Relaxed point defects in Cs2TlBiO3 (P213)

Each is one defect in a periodic cell, named by the atoms that it adds and removes. Nearby atoms may have rearranged, and its site needn't be the most stable one. Unless it was free, the lattice is the bulk crystal's, which may come from another functional.

O in place of one Cs atom (Bi8Cs15O25Tl8, charge +1), loosely relaxed in r2SCAN:
56
Lattice="9.157 9.157 0 9.157 0 -9.157 0 9.157 -9.157" pbc="T T T"
Cs 9.255 9.315 -18.18
O 11.513 11.596 -18.179
Bi 11.454 11.352 -16.116
O 11.487 9.271 -16.045
Bi 15.847 15.773 -15.981
O 9.405 11.605 -15.866
O 17.872 16.212 -15.858
Cs 9.163 9.191 -13.865
O 15.417 15.655 -13.913
Cs 18.034 13.92 -13.751
Cs 9.387 13.812 -13.746
Cs 4.615 9.154 -13.564
O 11.988 15.87 -13.559
O 11.306 6.871 -13.52
Tl 13.942 14.566 -12.746
O 12.165 13.301 -12.2
O 11.286 9.436 -11.615
O 14.203 10.64 -11.568
O 4.754 11.49 -11.557
O 15.565 13.527 -11.641
Bi 11.575 7.302 -11.531
O 7.036 13.648 -11.493
Bi 11.422 16.162 -11.549
O 13.6 7.022 -11.402
Bi 16.047 11.536 -11.375
Bi 6.827 11.585 -11.446
Tl 12.176 11.405 -11.328
O 4.275 6.841 -11.067
O 7.055 11.257 -9.409
O 7.014 2.368 -9.318
Cs 4.524 9.261 -9.294
Cs 4.676 13.653 -9.333
O 11.715 11.623 -9.157
Cs 9.156 13.653 -9.16
Cs 4.806 4.68 -9.109
Cs 13.938 9.187 -9.074
Cs 9.384 9.35 -9.069
Cs 9.194 4.545 -9.021
O 6.881 13.775 -7.208
Tl 7.027 11.468 -7.021
Bi 11.544 11.464 -7.048
Tl 7.03 2.462 -6.878
O 9.278 6.913 -6.916
O 9.495 11.559 -6.878
O 6.907 4.807 -6.848
Tl 2.004 6.924 -6.764
Tl 11.654 6.972 -6.817
O 11.771 9.418 -6.825
Bi 7.214 6.85 -6.71
Cs 9.392 9.237 -4.764
O 7.07 7.088 -4.66
Cs 4.616 8.989 -4.744
Cs 4.729 4.811 -4.462
Tl 6.919 6.886 -2.321
O 11.324 9.082 -2.329
Tl 2.358 2.304 -2.247

O in place of one Cs atom (Bi8Cs15O25Tl8, charge -1), loosely relaxed in r2SCAN:
56
Lattice="9.157 9.157 0 9.157 0 -9.157 0 9.157 -9.157" pbc="T T T"
Cs 9.305 9.254 -18.18
O 11.514 11.584 -18.098
Bi 11.425 11.365 -16.035
Bi 15.988 15.838 -15.968
O 18.033 16.127 -16.026
O 11.521 9.286 -15.905
O 9.368 11.573 -15.806
O 15.792 15.879 -13.862
Cs 18.179 13.817 -13.826
Cs 9.265 9.014 -13.749
Cs 13.615 9.011 -13.607
Cs 4.526 9.198 -13.635
Tl 14.46 14.709 -12.643
O 12.58 13.942 -12.22
Bi 11.562 6.738 -11.572
O 4.782 11.463 -11.562
Tl 11.714 11.686 -11.554
O 7.12 13.583 -11.552
Bi 11.651 16.109 -11.619
O 14.006 11.117 -11.493
O 16.036 13.603 -11.523
O 11.291 8.757 -11.428
Bi 6.85 11.53 -11.42
Bi 16.009 11.503 -11.38
O 4.569 7.223 -11.344
O 11.333 18.232 -11.263
O 7.029 11.306 -9.367
Cs 13.581 9.225 -9.322
Cs 4.517 9.277 -9.252
O 16.21 11.399 -9.322
Cs 4.682 13.582 -9.279
Cs 4.748 4.559 -9.242
Cs 9.123 4.522 -9.057
Cs 9.43 9.34 -9.142
Cs 9.137 13.671 -9.128
O 11.604 11.751 -9.031
O 6.815 13.814 -7.083
O 9.098 6.972 -7.037
Tl 7.004 11.463 -6.974
Bi 11.464 11.494 -6.98
Tl 7.013 2.387 -6.911
O 6.839 4.772 -6.916
O 11.647 9.427 -6.909
Bi 7.049 6.835 -6.762
Tl 2.17 6.905 -6.83
Tl 11.52 7.015 -6.805
O 9.396 11.613 -6.787
Cs 9.313 4.782 -4.658
O 6.948 7.036 -4.701
Cs 9.319 9.189 -4.682
Cs 4.772 4.655 -4.52
O 2.259 6.592 -4.497
O 11.436 7.214 -4.502
Tl 6.86 6.798 -2.334
Tl 2.331 2.212 -2.198
O 4.483 6.697 -2.234

O in place of one Cs atom (Bi8Cs15O25Tl8, charge -3), loosely relaxed in r2SCAN:
56
Lattice="9.157 9.157 0 9.157 0 -9.157 0 9.157 -9.157" pbc="T T T"
Cs 9.362 9.359 -18.257
O 18.203 16.153 -16.24
Bi 11.42 11.415 -16.011
Bi 16.137 15.979 -15.996
O 6.941 7.069 -13.944
Cs 9.354 9.169 -13.86
O 11.295 11.349 -13.854
Cs 9.043 4.763 -13.808
Cs 13.551 9.241 -13.65
O 11.449 6.8 -13.587
O 11.304 15.988 -13.603
Cs 13.69 18.174 -13.608
O 4.868 11.416 -11.65
Tl 6.794 6.794 -11.574
Tl 11.51 11.595 -11.632
Bi 11.551 16.084 -11.553
Bi 11.552 6.963 -11.514
O 13.907 11.4 -11.477
O 7.083 13.638 -11.52
O 7.124 4.46 -11.426
Bi 6.916 11.569 -11.384
Bi 15.957 11.569 -11.424
O 11.31 18.141 -11.41
O 13.62 6.799 -11.288
O 4.448 6.937 -11.292
O 11.358 9.011 -11.319
O 16.143 11.309 -9.363
Cs 4.477 9.36 -9.287
O 7.012 11.369 -9.316
Cs 13.826 13.646 -9.32
Cs 13.547 9.442 -9.213
Cs 4.691 13.608 -9.236
Cs 9.176 4.482 -9.097
Cs 9.434 9.436 -8.986
Cs 9.238 13.615 -9.011
O 11.678 11.804 -8.507
Tl 6.999 2.345 -6.981
O 9.317 2.392 -6.969
O 9.04 6.969 -7.026
O 2.481 9.314 -6.987
O 6.929 13.919 -7.043
O 6.771 4.75 -6.936
Tl 6.913 11.585 -6.878
Bi 6.981 6.812 -6.813
Tl 11.454 6.947 -6.766
Tl 2.281 6.993 -6.85
O 11.585 9.333 -6.672
O 9.287 11.508 -6.562
Bi 11.383 11.413 -6.538
O 6.824 7.029 -4.752
Cs 9.213 4.589 -4.726
Cs 9.226 9.053 -4.606
Cs 4.733 4.707 -4.483
Tl 6.84 6.857 -2.357
Tl 2.359 2.296 -2.302
O 2.388 2.455 -0.106

O in place of one Cs atom (Bi8Cs15O25Tl8, charge -2, atomic moments summing to 0.8 μB), loosely relaxed in r2SCAN:
56
Lattice="9.157 9.157 0 9.157 0 -9.157 0 9.157 -9.157" pbc="T T T"
Cs 9.279 9.286 -18.26
O 18.206 16.161 -16.245
Bi 11.36 11.357 -16.061
O 9.274 11.454 -16.113
Bi 16.154 15.975 -15.961
O 6.995 7.086 -13.911
O 11.407 11.536 -13.904
Cs 9.342 9.155 -13.83
Cs 18.188 13.889 -13.808
Cs 13.585 9.222 -13.668
O 11.435 6.782 -13.589
Cs 13.7 18.185 -13.635
O 4.819 11.404 -11.617
Tl 6.806 6.798 -11.549
Bi 11.568 6.965 -11.525
Tl 11.543 11.489 -11.515
O 7.058 13.623 -11.53
Bi 11.548 16.162 -11.529
O 7.094 4.441 -11.395
O 11.364 9.02 -11.357
O 13.89 11.342 -11.4
Bi 15.941 11.549 -11.389
Bi 6.878 11.559 -11.39
O 11.315 18.226 -11.352
O 13.632 6.814 -11.312
O 4.446 6.994 -11.277
O 16.154 11.286 -9.34
O 6.999 11.364 -9.328
Cs 13.833 13.665 -9.327
Cs 4.536 9.318 -9.239
Cs 13.606 9.338 -9.211
Cs 4.751 13.68 -9.213
O 11.612 2.56 -9.089
Cs 9.122 4.492 -9.066
Cs 9.183 13.648 -9.06
Cs 9.382 9.372 -9.015
O 11.603 11.724 -8.743
Tl 6.938 2.353 -6.975
O 9.045 6.958 -7.012
O 2.45 9.276 -6.977
O 6.946 13.92 -7.031
O 6.77 4.753 -6.937
Tl 6.933 11.579 -6.898
Bi 6.984 6.815 -6.81
Tl 2.261 6.932 -6.839
Tl 11.45 6.959 -6.755
O 11.6 9.356 -6.738
Bi 11.399 11.429 -6.726
O 9.315 11.519 -6.633
O 6.817 7.04 -4.754
Cs 9.241 4.614 -4.715
Cs 9.227 9.1 -4.641
Cs 4.735 4.716 -4.496
O 11.292 6.947 -4.417
Tl 6.857 6.858 -2.381
Tl 2.423 2.284 -2.244

O in place of one Tl atom (Bi8Cs16O25Tl7, charge +1), loosely relaxed in r2SCAN:
56
Lattice="9.157 9.157 0 9.157 0 -9.157 0 9.157 -9.157" pbc="T T T"
Cs 9.317 9.343 -18.109
O 11.515 11.693 -18.117
Bi 16.196 16.004 -16.311
O 15.92 13.94 -16.196
Bi 11.375 11.447 -16.052
O 11.585 9.388 -15.964
O 9.315 11.549 -15.816
O 15.921 16.484 -14.362
Cs 18.169 14.038 -13.956
Cs 9.16 9.044 -13.843
Cs 13.576 9.126 -13.7
O 11.413 6.834 -13.607
O 11.3 15.976 -13.574
Cs 13.648 18.17 -13.563
Cs 14.199 14.203 -13.331
O 17.091 12.575 -11.704
O 13.983 11.451 -11.558
Bi 11.507 6.979 -11.545
O 6.984 13.694 -11.494
Bi 11.242 16.275 -11.517
O 7.372 4.67 -11.43
Tl 11.559 11.41 -11.374
Bi 6.701 11.639 -11.421
O 13.566 6.874 -11.282
O 11.275 9.027 -11.342
Bi 15.882 10.836 -11.137
O 13.212 16.063 -11.111
O 6.914 11.303 -9.396
Cs 13.962 13.703 -9.372
Cs 4.468 9.262 -9.288
Cs 9.148 13.637 -9.166
Cs 9.211 9.306 -9.064
O 15.907 11.151 -9.117
Cs 9.029 4.498 -9.02
Cs 13.459 9.155 -9.043
O 11.555 11.604 -8.995
O 9.131 16.079 -7.209
O 8.939 7.002 -7.004
Tl 6.893 11.613 -6.996
O 6.702 4.782 -6.865
Bi 11.335 11.446 -6.937
Tl 6.907 2.392 -6.762
Bi 6.889 6.843 -6.753
Tl 2.29 6.992 -6.849
O 9.269 11.566 -6.831
Tl 11.307 6.991 -6.746
O 11.527 9.386 -6.746
O 6.755 7.106 -4.694
Cs 9.16 9.24 -4.725
Cs 9.069 4.734 -4.65
Cs 4.597 4.733 -4.523
O 4.641 2.333 -2.463
Tl 6.746 6.879 -2.353
Tl 2.286 2.34 -2.155
O 11.088 9.208 -2.245
Cs 4.612 4.567 -0.06

O in place of one Tl atom (Bi8Cs16O25Tl7, charge -1), loosely relaxed in r2SCAN:
56
Lattice="9.157 9.157 0 9.157 0 -9.157 0 9.157 -9.157" pbc="T T T"
Cs 9.357 9.319 -18.168
O 11.521 11.605 -18.169
Bi 16.234 15.98 -16.216
Bi 11.438 11.396 -16.101
O 11.645 9.335 -15.968
O 9.371 11.489 -15.879
O 16.092 16.314 -14.219
Cs 9.272 9 -13.858
Cs 18.144 13.953 -13.821
O 11.423 6.736 -13.565
Cs 13.649 9.051 -13.648
O 11.464 15.909 -13.561
Cs 13.736 18.065 -13.496
Cs 14.18 14.161 -13.257
O 4.784 11.413 -11.589
Bi 10.924 16.28 -11.618
Bi 11.56 6.911 -11.508
O 13.944 11.28 -11.539
O 16.461 13.16 -11.52
O 7.05 13.597 -11.544
O 11.339 8.97 -11.359
Tl 11.599 11.376 -11.402
Bi 6.848 11.535 -11.414
O 13.626 6.784 -11.327
Bi 16.019 11.194 -11.295
O 4.809 6.986 -11.093
O 12.688 15.78 -10.525
Cs 4.931 4.445 -9.362
O 7.018 11.312 -9.361
Cs 4.492 9.217 -9.296
Cs 4.74 13.633 -9.267
Cs 13.643 9.198 -9.192
O 16.105 11.116 -9.202
Cs 9.041 4.439 -9.137
Cs 9.315 9.29 -9.075
Cs 9.207 13.609 -9.12
O 11.588 11.526 -9.009
O 9.168 16.058 -7.205
O 6.847 13.901 -7.063
O 9.029 6.981 -7.023
Tl 6.967 11.572 -6.971
Tl 6.964 2.294 -6.866
O 6.842 4.716 -6.905
Bi 11.455 11.398 -6.948
Bi 6.97 6.784 -6.817
Tl 2.349 6.912 -6.841
Tl 11.421 6.941 -6.8
O 11.594 9.33 -6.772
O 9.388 11.565 -6.778
O 6.848 7.006 -4.758
Cs 9.167 9.238 -4.845
Cs 9.09 4.639 -4.748
Cs 4.715 4.68 -4.503
Tl 6.859 6.831 -2.366
O 11.156 9.167 -2.448
Tl 2.383 2.365 -2.264

O in place of one Tl atom (Bi8Cs16O25Tl7, charge -3), loosely relaxed in r2SCAN:
56
Lattice="9.157 9.157 0 9.157 0 -9.157 0 9.157 -9.157" pbc="T T T"
Cs 9.286 9.301 -18.235
Bi 11.398 11.372 -16.158
O 15.913 13.909 -16.202
Bi 16.138 15.994 -16.231
O 9.339 11.447 -15.886
O 16.001 16.323 -14.222
Cs 9.211 9.023 -13.906
Cs 18.098 13.941 -13.856
O 11.365 15.91 -13.686
O 11.374 6.746 -13.631
Cs 13.65 18.067 -13.564
Cs 14.091 14.095 -13.396
O 16.351 13.105 -11.676
Bi 11.441 6.913 -11.556
O 13.859 11.22 -11.612
O 4.772 11.302 -11.621
Bi 11.138 16.163 -11.627
O 6.992 13.514 -11.515
O 11.221 8.976 -11.411
Bi 15.94 11.143 -11.357
Tl 11.523 11.377 -11.417
Bi 6.83 11.465 -11.392
O 13.481 6.788 -11.283
O 13.096 15.922 -11.19
Cs 4.971 4.673 -9.479
Cs 4.622 8.993 -9.37
O 16.02 11.163 -9.264
O 6.94 11.315 -9.324
Cs 4.681 13.613 -9.32
Cs 8.85 4.624 -9.216
Cs 13.552 9.193 -9.229
O 11.459 2.433 -9.063
Cs 9.13 9.123 -9.092
Cs 9.096 13.607 -9.141
O 6.941 7.044 -9.025
O 11.526 11.601 -9.033
O 9.074 16.061 -7.185
Bi 6.93 6.823 -6.959
Bi 11.375 11.402 -6.974
Tl 6.903 11.548 -6.957
Tl 6.909 2.353 -6.914
O 6.773 4.701 -6.901
Tl 2.271 6.904 -6.888
O 9.036 6.935 -6.861
Tl 11.342 6.907 -6.857
O 2.448 9.301 -6.875
O 11.578 9.34 -6.824
O 9.305 11.565 -6.778
Cs 9.125 9.099 -4.801
Cs 8.985 4.721 -4.745
Cs 4.789 4.764 -4.5
Cs 4.511 8.947 -4.522
O 6.88 7.008 -4.398
O 11.098 9.103 -2.401
Tl 2.354 2.27 -2.294
Tl 6.86 6.858 -2.236

O in place of one Tl atom (Bi8Cs16O25Tl7, charge -2, atomic moments summing to 0.8 μB), loosely relaxed in r2SCAN:
56
Lattice="9.157 9.157 0 9.157 0 -9.157 0 9.157 -9.157" pbc="T T T"
Cs 9.287 9.281 -18.264
Bi 11.38 11.362 -16.167
O 15.923 13.896 -16.211
Bi 16.157 15.974 -16.249
O 9.323 11.447 -15.885
O 16.001 16.337 -14.256
Cs 9.202 8.999 -13.898
Cs 18.089 13.935 -13.868
Cs 13.591 9.046 -13.702
O 11.34 15.892 -13.657
O 11.362 6.752 -13.614
Cs 13.667 18.07 -13.55
Cs 14.122 14.113 -13.39
O 13.852 11.29 -11.598
O 4.756 11.377 -11.646
O 16.363 13.17 -11.623
O 6.977 13.594 -11.578
Bi 11.23 16.163 -11.595
Bi 11.474 6.912 -11.547
O 11.246 8.968 -11.386
Bi 15.928 11.206 -11.358
Tl 11.507 11.382 -11.394
Bi 6.812 11.531 -11.434
O 13.534 6.788 -11.327
O 13.208 15.991 -11.235
Cs 4.955 4.695 -9.456
Cs 4.562 9.092 -9.354
O 6.958 11.372 -9.377
O 16.045 11.165 -9.267
Cs 4.664 13.595 -9.311
Cs 8.925 4.492 -9.182
Cs 13.563 9.228 -9.229
O 11.414 2.462 -9.068
Cs 9.116 9.119 -9.061
Cs 9.119 13.595 -9.142
O 11.519 11.589 -9.027
O 6.696 7.189 -8.827
O 9.09 16.049 -7.217
Bi 11.365 11.376 -6.975
Tl 6.902 11.538 -6.986
Tl 6.909 2.26 -6.911
O 9.102 6.785 -6.88
Tl 2.276 6.895 -6.882
O 2.429 9.296 -6.897
O 6.778 4.618 -6.803
Bi 7.02 6.701 -6.794
Tl 11.437 6.891 -6.823
O 11.56 9.311 -6.835
O 9.296 11.523 -6.782
Cs 9.195 9.093 -4.792
Cs 9.111 4.612 -4.706
O 6.762 7.105 -4.637
Cs 4.672 4.682 -4.529
O 11.102 9.099 -2.392
Tl 2.336 2.27 -2.305
Tl 6.787 6.83 -2.331

O in place of one Bi atom (Bi7Cs16O25Tl8, charge +1), loosely relaxed in r2SCAN:
56
Lattice="9.157 9.157 0 9.157 0 -9.157 0 9.157 -9.157" pbc="T T T"
Cs 9.219 9.223 -18.264
O 11.095 11.077 -16.404
O 11.444 9.723 -16.188
O 15.887 13.896 -16.066
O 9.755 11.316 -16.04
Bi 16.132 15.945 -15.926
O 16.02 16.164 -13.875
Cs 9.282 9.159 -13.836
Cs 18.173 13.819 -13.785
Cs 13.602 9.125 -13.687
Cs 13.811 13.801 -13.661
O 11.375 6.804 -13.648
O 11.407 15.861 -13.584
Cs 13.66 18.198 -13.633
Bi 11.496 6.953 -11.562
O 13.901 11.387 -11.582
Tl 6.826 6.828 -11.484
O 4.688 11.372 -11.537
O 6.98 13.555 -11.514
O 16.153 13.589 -11.453
Bi 11.533 16.118 -11.533
O 11.313 9.011 -11.415
Tl 11.511 11.41 -11.361
O 13.55 6.796 -11.343
Bi 6.764 11.499 -11.345
Bi 15.95 11.534 -11.326
O 13.59 16.008 -11.31
Cs 13.613 9.218 -9.275
O 6.875 11.325 -9.283
Cs 13.821 13.685 -9.294
Cs 4.471 9.288 -9.158
O 16.016 11.328 -9.246
Cs 4.596 13.581 -9.172
Cs 9.031 13.618 -9.082
O 11.267 2.305 -8.981
Cs 9.162 4.476 -9.023
Cs 9.26 9.264 -9.037
O 11.528 11.599 -8.985
Tl 6.842 2.347 -6.979
O 9.008 6.887 -6.979
O 9.053 16.033 -6.989
O 6.79 4.648 -6.905
Bi 11.39 11.39 -6.925
Tl 6.949 11.512 -6.895
Bi 6.95 6.735 -6.796
Tl 2.167 6.849 -6.799
Tl 11.408 6.946 -6.806
O 11.585 9.329 -6.8
O 9.329 11.525 -6.727
Cs 9.138 4.619 -4.712
O 6.793 6.967 -4.747
Cs 9.234 9.041 -4.689
Cs 4.679 4.667 -4.444
Tl 6.79 6.784 -2.357
O 11.312 9.033 -2.307
Tl 2.366 2.159 -2.133

O in place of one Bi atom (Bi7Cs16O25Tl8, charge -1), loosely relaxed in r2SCAN:
56
Lattice="9.157 9.157 0 9.157 0 -9.157 0 9.157 -9.157" pbc="T T T"
Cs 9.55 9.268 -17.974
O 10.951 11.488 -16.846
O 15.816 13.874 -16.052
O 18.11 16.005 -16.086
Bi 16.058 15.943 -15.933
Cs 9.757 9.133 -14.178
O 15.843 16.141 -13.878
Cs 18.162 13.859 -13.783
Cs 13.747 13.806 -13.667
O 11.351 15.932 -13.552
Cs 13.639 18.236 -13.603
O 11.397 6.555 -13.4
O 13.878 11.395 -11.602
Tl 6.77 6.873 -11.528
O 4.665 11.456 -11.51
O 7.049 13.517 -11.506
O 16.084 13.61 -11.511
Bi 11.491 16.122 -11.49
Bi 11.566 6.935 -11.389
O 11.386 9.014 -11.422
Tl 11.51 11.389 -11.374
Bi 15.932 11.545 -11.376
O 11.291 18.188 -11.369
Bi 6.738 11.474 -11.294
O 13.549 15.983 -11.316
O 13.637 6.77 -11.205
O 16.004 11.324 -9.315
Cs 13.843 13.643 -9.268
Cs 9.003 4.765 -9.186
Cs 13.675 9.271 -9.232
O 6.862 11.337 -9.226
O 11.127 2.795 -9.087
Cs 4.559 13.574 -9.119
Cs 9.264 9.317 -9.047
Cs 4.316 9.366 -9.008
O 11.517 11.548 -8.981
Cs 9.025 13.629 -9.041
O 9.677 2.778 -7.127
Tl 7.161 2.375 -7.022
O 6.824 4.725 -6.951
O 8.979 7.044 -6.983
O 2.725 8.496 -6.892
Bi 11.382 11.414 -6.912
Tl 2.292 6.419 -6.772
Tl 11.386 6.982 -6.796
Tl 6.923 11.513 -6.846
Bi 6.931 6.795 -6.748
O 11.582 9.343 -6.744
O 9.315 11.514 -6.728
Cs 9.152 4.648 -4.733
O 6.853 6.925 -4.683
Cs 9.218 9.079 -4.651
Cs 4.421 8.97 -4.576
Cs 4.699 4.642 -4.418
Tl 2.279 2.229 -2.31
Tl 6.856 6.756 -2.284

O in place of one Bi atom (Bi7Cs16O25Tl8, charge -3), loosely relaxed in r2SCAN:
56
Lattice="9.157 9.157 0 9.157 0 -9.157 0 9.157 -9.157" pbc="T T T"
Cs 9.718 9.65 -17.766
O 15.869 13.873 -16.081
Bi 16.137 15.942 -15.959
O 9.535 11.626 -15.617
O 8.215 11.239 -15.081
Cs 9.676 9.077 -14.033
O 15.967 16.1 -13.892
Cs 13.563 9.029 -13.761
Cs 18.266 13.834 -13.85
Cs 13.836 13.793 -13.698
O 11.467 15.867 -13.636
Cs 13.707 18.235 -13.642
O 11.472 6.562 -13.401
O 4.964 11.413 -11.771
O 13.938 11.397 -11.595
Bi 11.566 16.103 -11.567
Tl 6.878 6.827 -11.532
O 7.133 13.638 -11.476
O 16.168 13.589 -11.543
O 11.356 18.139 -11.494
Bi 11.594 6.896 -11.38
Tl 11.55 11.372 -11.389
Bi 16.003 11.527 -11.351
Bi 6.985 11.555 -11.415
O 13.639 15.975 -11.377
O 11.412 8.982 -11.347
O 13.671 6.793 -11.202
Cs 13.825 13.729 -9.371
Cs 13.703 9.246 -9.267
O 7.001 11.341 -9.325
O 16.092 11.363 -9.295
Cs 4.641 13.512 -9.273
Cs 4.336 9.509 -9.224
Cs 9.301 9.273 -9.08
O 11.539 11.57 -9.022
Cs 9.113 13.675 -9.045
Cs 9.232 4.28 -8.797
Tl 6.276 2.486 -6.983
O 6.642 4.9 -7.019
O 9.04 6.991 -6.993
Tl 6.97 11.498 -6.953
O 9.023 15.968 -6.985
O 2.835 8.543 -6.936
Bi 11.429 11.413 -6.937
Tl 2.384 6.482 -6.837
Bi 6.956 6.932 -6.829
Tl 11.433 6.957 -6.843
O 11.617 9.328 -6.846
O 9.34 11.469 -6.786
Cs 9.074 4.644 -4.75
O 6.823 7.079 -4.754
Cs 9.323 9.092 -4.665
Cs 4.743 4.717 -4.438
Tl 2.382 2.337 -2.582
Tl 6.894 6.854 -2.344
O 2.369 2.665 -0.493

O in place of one Bi atom (Bi7Cs16O25Tl8, charge -5), loosely relaxed in r2SCAN:
56
Lattice="9.157 9.157 0 9.157 0 -9.157 0 9.157 -9.157" pbc="T T T"
Cs 9.289 9.284 -18.186
O 10.836 10.86 -16.656
O 18.045 16.141 -16.192
O 15.814 13.945 -16.099
Bi 16.01 16.014 -15.941
Cs 9.623 9.437 -14.295
O 15.907 16.128 -13.866
Cs 9.065 4.821 -13.798
Cs 13.567 9.01 -13.705
O 7.273 11.355 -13.731
Cs 13.786 13.791 -13.701
O 11.493 6.765 -13.559
Cs 4.496 9.029 -13.494
O 11.39 15.83 -13.532
O 13.935 11.387 -11.651
O 16.123 13.61 -11.597
Tl 6.839 6.829 -11.486
Bi 11.513 6.872 -11.462
Bi 6.841 11.506 -11.453
Bi 16.011 11.531 -11.517
Bi 11.539 15.966 -11.458
O 11.356 9.169 -11.385
Tl 11.504 11.42 -11.404
O 7.041 13.612 -11.428
O 13.618 15.874 -11.361
O 11.3 17.996 -11.285
O 13.622 6.898 -11.245
O 11.355 4.603 -11.124
O 16.2 11.27 -9.495
Cs 4.838 4.494 -9.269
Cs 13.652 9.319 -9.3
Cs 4.6 13.575 -9.311
O 6.923 11.364 -9.164
Cs 9.268 9.27 -9.046
Cs 9.017 13.638 -9.014
Cs 4.021 9.614 -8.88
O 11.551 11.628 -8.948
Cs 9.425 4.017 -8.704
O 4.578 7.239 -6.971
O 9.151 6.949 -6.941
Bi 11.422 11.424 -6.88
Tl 6.906 11.514 -6.912
O 6.732 4.745 -6.825
Bi 6.851 6.845 -6.803
Tl 11.404 6.909 -6.817
O 11.599 9.353 -6.768
Tl 2.549 6.272 -6.728
O 9.351 11.548 -6.682
Tl 6.273 2.416 -6.568
Cs 9.01 4.616 -4.747
O 6.868 7.058 -4.698
Cs 9.3 9.003 -4.668
Cs 4.79 4.806 -4.334
Tl 2.404 2.526 -2.844
O 4.744 2.314 -2.442
Tl 6.85 6.843 -2.316

O in place of one Bi atom (Bi7Cs16O25Tl8, charge -2, atomic moments summing to 0.8 μB), loosely relaxed in r2SCAN:
56
Lattice="9.157 9.157 0 9.157 0 -9.157 0 9.157 -9.157" pbc="T T T"
Cs 9.752 9.561 -17.872
O 15.874 13.852 -16.079
Bi 16.139 15.92 -15.975
O 9.49 11.586 -15.535
O 8.263 11.26 -14.986
Cs 9.652 8.892 -13.992
O 16.004 16.102 -13.905
Cs 13.559 9.033 -13.767
Cs 13.856 13.793 -13.691
O 11.447 15.886 -13.629
Cs 13.715 18.229 -13.65
O 11.465 6.555 -13.393
O 4.946 11.406 -11.761
O 13.943 11.404 -11.565
Bi 11.576 16.119 -11.561
Tl 6.893 6.835 -11.542
O 16.185 13.584 -11.506
O 7.127 13.65 -11.491
O 11.35 18.155 -11.467
Bi 11.597 6.884 -11.369
O 11.401 8.969 -11.355
Tl 11.55 11.36 -11.387
Bi 6.972 11.567 -11.422
O 13.652 16.009 -11.404
Bi 16.002 11.526 -11.317
O 13.673 6.795 -11.202
Cs 13.786 13.779 -9.43
Cs 13.691 9.218 -9.274
O 7.016 11.339 -9.343
Cs 4.644 13.507 -9.266
Cs 4.371 9.503 -9.208
O 16.102 11.376 -9.247
Cs 9.309 9.273 -9.083
Cs 9.132 13.67 -9.059
O 11.571 11.57 -9.022
Cs 9.217 4.365 -8.917
Tl 6.214 2.565 -7.05
O 6.653 4.863 -7.021
O 9.023 6.964 -7.002
Tl 6.985 11.493 -6.963
O 9.026 15.957 -7.017
Tl 2.398 6.477 -6.857
O 2.788 8.552 -6.941
Bi 11.442 11.406 -6.94
Bi 6.946 6.912 -6.835
Tl 11.438 6.96 -6.845
O 11.627 9.322 -6.844
O 9.363 11.482 -6.787
O 6.828 7.066 -4.765
Cs 9.065 4.811 -4.687
Cs 9.321 9.113 -4.665
Cs 9.119 13.803 -4.695
Cs 4.721 4.729 -4.413
Tl 2.395 2.331 -2.569
Tl 6.876 6.873 -2.329
O 2.316 2.673 -0.477

O in place of one Bi atom (Bi7Cs16O25Tl8, charge -4, atomic moments summing to 0.8 μB), loosely relaxed in r2SCAN:
56
Lattice="9.157 9.157 0 9.157 0 -9.157 0 9.157 -9.157" pbc="T T T"
Cs 9.36 9.335 -18.128
O 10.963 10.936 -16.574
O 17.992 16.255 -16.248
O 15.827 13.97 -16.082
Bi 15.97 16.04 -15.932
Cs 9.374 9.152 -13.936
O 7.259 11.367 -13.76
Cs 18.2 13.945 -13.833
O 15.966 16.166 -13.842
Cs 13.576 8.995 -13.683
Cs 13.831 13.821 -13.65
O 11.46 6.747 -13.533
O 11.402 15.82 -13.513
Cs 13.615 18.178 -13.522
O 13.963 11.403 -11.624
O 4.775 11.454 -11.61
Tl 6.848 6.842 -11.466
Bi 6.87 11.525 -11.484
Bi 16.036 11.531 -11.513
O 16.183 13.621 -11.508
Bi 11.53 6.852 -11.438
O 11.339 9.16 -11.424
Tl 11.506 11.408 -11.421
O 7.057 13.63 -11.449
Bi 11.537 15.938 -11.442
O 13.629 15.936 -11.306
O 13.639 6.89 -11.247
O 11.234 17.956 -11.209
O 11.371 4.585 -11.115
O 16.295 11.203 -9.503
Cs 13.641 9.314 -9.303
Cs 4.636 13.583 -9.331
Cs 13.949 13.628 -9.27
Cs 4.37 9.361 -9.169
O 6.885 11.346 -9.182
Cs 9.276 9.278 -9.038
O 11.522 11.616 -8.971
Cs 9.002 13.64 -9.013
Cs 9.152 4.357 -8.939
O 9.152 6.902 -6.972
O 6.728 4.778 -6.86
O 4.563 7.218 -6.948
Bi 11.394 11.409 -6.901
Tl 6.883 11.513 -6.93
Bi 6.834 6.874 -6.797
Tl 11.401 6.888 -6.817
O 11.582 9.337 -6.786
Tl 2.543 6.267 -6.712
O 9.321 11.523 -6.699
Tl 6.241 2.443 -6.575
Cs 8.991 4.645 -4.746
O 6.866 7.066 -4.691
Cs 9.303 8.997 -4.673
Cs 4.795 4.823 -4.343
Tl 2.433 2.55 -2.871
Tl 6.868 6.864 -2.308
